Relaxed point defects in WSe2 (P63/mmc)

Each is one defect in a periodic cell, named by the atoms that it adds and removes. Nearby atoms may have rearranged, and its site needn't be the most stable one. Unless it was free, the lattice is the bulk crystal's, which may come from another functional.

One interstitial Mo atom (MoSe36W18, charge +4), relaxed in HSE06:
55
Lattice="9.8993 0 0 4.9497 8.5731 0 0 0 13.1494" pbc="T T T"
Se 1.654 0.895 1.713
Se 4.958 0.918 1.675
Se 8.268 0.933 1.696
Se 3.309 3.78 1.663
Se 6.616 3.788 1.656
Se 9.916 3.799 1.686
Se 8.274 6.633 1.69
Se 11.557 6.634 1.694
Se 4.984 6.658 1.705
W 3.311 1.878 3.311
W 6.606 1.879 3.305
W 9.905 1.91 3.342
W 4.958 4.711 3.304
W 8.245 4.722 3.326
W 11.574 4.722 3.328
W 9.908 7.594 3.328
W 13.19 7.582 3.336
W 6.638 7.568 3.356
Se 1.67 0.933 4.963
Se 4.966 0.944 4.952
Se 8.252 0.933 4.962
Se 3.331 3.776 4.959
Se 6.598 3.772 4.953
Se 9.913 3.794 4.974
Se 4.96 6.624 4.958
Se 8.28 6.625 4.98
Se 11.562 6.637 4.968
Se 3.291 1.9 8.161
Se 6.569 1.908 8.156
Se 9.889 1.913 8.177
Se 4.934 4.744 8.164
Se 8.247 4.765 8.182
Se 11.52 4.762 8.178
Se 6.597 7.605 8.173
Se 9.885 7.59 8.184
Se 13.178 7.602 8.175
W 4.94 0.937 9.808
W 1.666 0.959 9.796
W 8.212 0.967 9.783
W 3.273 3.811 9.807
W 6.598 3.813 9.811
W 9.888 3.828 9.828
W 4.946 6.631 9.795
W 8.242 6.658 9.83
W 11.539 6.657 9.829
Se 3.295 1.902 11.447
Se 6.573 1.903 11.446
Se 9.867 1.88 11.423
Se 4.93 4.74 11.448
Se 6.582 7.609 11.439
Se 13.191 7.635 11.426
Se 8.229 4.749 11.478
Se 11.537 4.752 11.472
Se 9.889 7.615 11.463
Mo 4.945 8.564 13.138

One interstitial Mo atom (MoSe36W18, charge -4), relaxed in HSE06:
55
Lattice="9.8993 0 0 4.9497 8.5731 0 0 0 13.1494" pbc="T T T"
Mo 3.274 1.898 0.514
Se 1.502 0.877 1.632
Se 5.061 0.91 1.655
Se 6.601 3.816 1.728
Se 9.913 3.807 1.734
Se 3.316 3.93 1.655
Se 8.25 6.688 1.74
Se 8.242 0.988 1.779
Se 4.965 6.655 1.773
Se 11.539 6.662 1.77
W 3.292 1.903 3.341
W 9.88 1.947 3.427
W 6.589 1.961 3.42
W 4.983 4.738 3.416
W 8.25 4.765 3.384
W 11.517 4.752 3.419
W 6.615 7.589 3.425
W 9.873 7.594 3.42
W 13.188 7.615 3.383
Se 8.234 0.945 5.038
Se 1.674 0.972 5.006
Se 4.916 0.967 5.007
Se 3.297 3.78 5.01
Se 4.934 6.668 5.036
Se 11.558 6.674 5.037
Se 6.626 3.833 5.065
Se 9.88 3.825 5.056
Se 8.247 6.655 5.051
Se 3.304 1.902 8.122
Se 6.626 1.922 8.105
Se 9.875 1.903 8.097
Se 4.988 4.764 8.114
Se 11.523 4.772 8.106
Se 6.584 7.595 8.093
Se 9.91 7.585 8.1
Se 8.268 4.768 8.181
Se 13.197 7.617 8.162
W 1.602 0.918 9.714
W 5.007 0.909 9.714
W 3.297 3.873 9.718
W 8.252 0.982 9.78
W 6.599 3.794 9.784
W 9.948 3.767 9.784
W 4.981 6.656 9.778
W 8.243 6.734 9.778
W 11.526 6.65 9.773
Se 3.301 1.9 11.341
Se 6.565 1.892 11.432
Se 9.938 1.872 11.444
Se 4.934 4.737 11.424
Se 11.578 4.741 11.434
Se 8.267 4.774 11.401
Se 9.902 7.649 11.431
Se 13.197 7.616 11.411
Se 6.594 7.662 11.44

One interstitial Mo atom (MoSe36W18, charge +3, atomic moments summing to 0.9 μB), relaxed in HSE06:
55
Lattice="9.8993 0 0 4.9497 8.5731 0 0 0 13.1494" pbc="T T T"
Se 1.656 0.925 1.706
Se 4.956 0.927 1.669
Se 8.25 0.93 1.701
Se 3.304 3.788 1.666
Se 6.613 3.79 1.656
Se 9.906 3.796 1.68
Se 4.956 6.644 1.7
Se 8.264 6.64 1.681
Se 11.549 6.64 1.684
W 3.319 1.889 3.306
W 6.583 1.895 3.306
W 9.896 1.898 3.335
W 4.956 4.71 3.304
W 8.245 4.73 3.317
W 11.555 4.731 3.32
W 6.617 7.576 3.338
W 9.9 7.596 3.321
W 13.183 7.581 3.338
Se 1.668 0.936 4.955
Se 4.958 0.942 4.959
Se 8.241 0.938 4.958
Se 3.318 3.783 4.959
Se 6.597 3.782 4.961
Se 9.905 3.794 4.968
Se 4.955 6.625 4.959
Se 8.264 6.637 4.97
Se 11.547 6.639 4.971
Se 3.301 1.898 8.165
Se 6.585 1.9 8.166
Se 9.893 1.911 8.177
Se 4.944 4.742 8.168
Se 8.252 4.755 8.175
Se 11.53 4.754 8.177
Se 6.608 7.599 8.177
Se 9.891 7.595 8.177
Se 13.18 7.6 8.181
W 4.948 0.94 9.815
W 1.666 0.955 9.798
W 8.231 0.96 9.798
W 3.294 3.806 9.816
W 6.603 3.807 9.818
W 9.892 3.827 9.832
W 4.952 6.639 9.801
W 8.265 6.642 9.829
W 11.53 6.648 9.829
Se 9.893 1.893 11.435
Se 6.598 7.607 11.434
Se 13.192 7.611 11.429
Se 3.3 1.896 11.452
Se 6.585 1.896 11.454
Se 4.942 4.741 11.456
Se 8.236 4.746 11.48
Se 11.545 4.748 11.47
Se 9.892 7.61 11.466
Mo 4.949 8.556 13.142
